Relaxed point defects in Te4MgLi6 (P-4m2)

Each is one defect in a periodic cell, named by the atoms that it adds and removes. Nearby atoms may have rearranged, and its site needn't be the most stable one. Unless it was free, the lattice is the bulk crystal's, which may come from another functional.

One interstitial H atom (HLi24Mg4Te16, net moment 1 μB), relaxed in r2SCAN with the lattice free:
45
Lattice="-4.6164 -4.5771 -0.0092 -4.6137 4.5743 0.019 0.0318 13.6469 -26.0372" pbc="T T T"
Te -4.58 13.479 -25.994
Mg -4.498 15.838 -24.515
Mg -4.599 11.151 -24.328
Te -6.946 11.455 -22.765
Te -2.148 11.62 -22.841
H -3.979 10.123 -22.662
Li -2.381 9.214 -21.321
Li -4.617 11.35 -21.157
Li -4.573 6.846 -21.073
Li -6.925 9.207 -21.144
Te -4.618 9.12 -19.495
Te -4.637 13.676 -19.541
Li -4.624 6.808 -17.886
Li -6.943 9.108 -17.901
Li -2.309 9.108 -17.913
Li -4.623 11.403 -17.874
Te -6.929 6.815 -16.27
Te -2.315 6.816 -16.274
Li -4.62 6.812 -14.643
Li -6.926 9.098 -14.627
Li -2.314 9.099 -14.633
Li -4.619 11.385 -14.63
Te -4.619 4.518 -13.02
Te -4.618 9.094 -13.003
Li -4.618 2.226 -11.388
Li -6.924 4.512 -11.391
Li -2.311 4.514 -11.396
Li -4.617 6.8 -11.374
Te -2.308 6.797 -9.754
Te -6.923 6.795 -9.748
Li -4.615 2.214 -8.127
Li -6.923 4.502 -8.131
Li -2.306 4.504 -8.136
Li -4.613 6.792 -8.114
Te -4.614 -0.079 -6.508
Te -4.612 4.499 -6.5
Li -6.914 4.495 -4.943
Li -2.307 4.492 -4.948
Li -4.61 2.209 -4.79
Li -4.612 6.776 -4.765
Te -6.911 2.201 -3.257
Te -2.309 2.2 -3.252
Mg -6.885 -0.085 -1.591
Mg -2.332 -0.098 -1.59
Te -4.602 4.498 -0.036
